Relaxed crystal structures

GdRh3 (P63/mmc), relaxed in r2SCAN:
{"group": "P6_3/mmc", "cell": {"a": 5.238, "c": 17.425}, "sites": [["Gd", "2c", "1/3", "2/3", 0.25], ["Gd", "4f", "1/3", "2/3", 0.0421], ["Rh", "2a", 0, 0, 0], ["Rh", "2b", 0, 0, 0.25], ["Rh", "2d", "1/3", "2/3", 0.75], ["Rh", "12k", 0.1671, 0.3342, 0.6268]]}

GdIr3 (P63/mmc), relaxed in r2SCAN:
{"group": "P6_3/mmc", "cell": {"a": 5.291, "c": 17.492}, "sites": [["Gd", "2c", "1/3", "2/3", 0.25], ["Gd", "4f", "1/3", "2/3", 0.0412], ["Ir", "2a", 0, 0, 0], ["Ir", "2b", 0, 0, 0.25], ["Ir", "2d", "1/3", "2/3", 0.75], ["Ir", "12k", 0.1668, 0.3336, 0.6274]]}

GdMgNi4 (F-43m), relaxed in r2SCAN:
{"group": "F-43m", "cell": {"a": 6.965}, "sites": [["Gd", "4a", 0, 0, 0], ["Mg", "4c", 0.25, 0.25, 0.25], ["Ni", "16e", 0.6236, 0.6236, 0.6236]]}

GdCoNi3B (P6/mmm), relaxed in r2SCAN:
{"group": "P6/mmm", "cell": {"a": 4.99, "c": 6.931}, "sites": [["Gd", "1a", 0, 0, 0], ["Gd", "1b", 0, 0, 0.5], ["Co", "2c", "1/3", "2/3", 0], ["B", "2d", "1/3", "2/3", 0.5], ["Ni", "6i", 0.5, 0, 0.2942]]}

GdNi3IrB (P6/mmm), relaxed in r2SCAN:
{"group": "P6/mmm", "cell": {"a": 5.034, "c": 7.108}, "sites": [["Gd", "1a", 0, 0, 0], ["Gd", "1b", 0, 0, 0.5], ["Ir", "2c", "1/3", "2/3", 0], ["B", "2d", "1/3", "2/3", 0.5], ["Ni", "6i", 0.5, 0, 0.3027]]}

GdNi3IrB (Cmmm), relaxed in r2SCAN:
{"group": "Cmmm", "cell": {"a": 4.977, "b": 9.009, "c": 7.014}, "sites": [["Gd", "2a", 0, 0, 0], ["Gd", "2d", 0, 0, 0.5], ["Ni", "4i", 0, 0.3286, 0], ["B", "4j", 0, 0.3279, 0.5], ["Ir", "4l", 0, 0.5, 0.2872], ["Ni", "8m", 0.25, 0.25, 0.2919]]}

GdCoNi3B (Cmmm), relaxed in r2SCAN:
{"group": "Cmmm", "cell": {"a": 4.962, "b": 8.649, "c": 6.858}, "sites": [["Gd", "2a", 0, 0, 0], ["Gd", "2d", 0, 0, 0.5], ["Ni", "4i", 0, 0.3424, 0], ["B", "4j", 0, 0.3337, 0.5], ["Co", "4l", 0, 0.5, 0.2958], ["Ni", "8m", 0.25, 0.25, 0.2889]]}

GdNi3IrB (C222), relaxed in r2SCAN:
{"group": "C222", "cell": {"a": 5.172, "b": 8.717, "c": 7.005}, "sites": [["Gd", "2a", 0, 0, 0], ["Gd", "2d", 0, 0, 0.5], ["Ni", "4g", 0, 0.3486, 0], ["B", "4h", 0, 0.3306, 0.5], ["Ir", "4k", 0.25, 0.25, 0.2829], ["Ni", "4k", 0.25, 0.25, 0.7122], ["Ni", "4j", 0, 0.5, 0.2992]]}

GdNi3IrB (Cmm2), relaxed in r2SCAN:
{"group": "Cmm2", "cell": {"a": 5.266, "b": 8.657, "c": 6.956}, "sites": [["Gd", "2a", 0, 0, 0], ["Gd", "2a", 0, 0, 0.4998], ["Ni", "4e", 0, 0.3392, 0.9811], ["B", "4e", 0, 0.3331, 0.4982], ["Ir", "4c", 0.25, 0.25, 0.2773], ["Ni", "2b", 0, 0.5, 0.2871], ["Ni", "4c", 0.25, 0.25, 0.6996], ["Ni", "2b", 0, 0.5, 0.697]]}
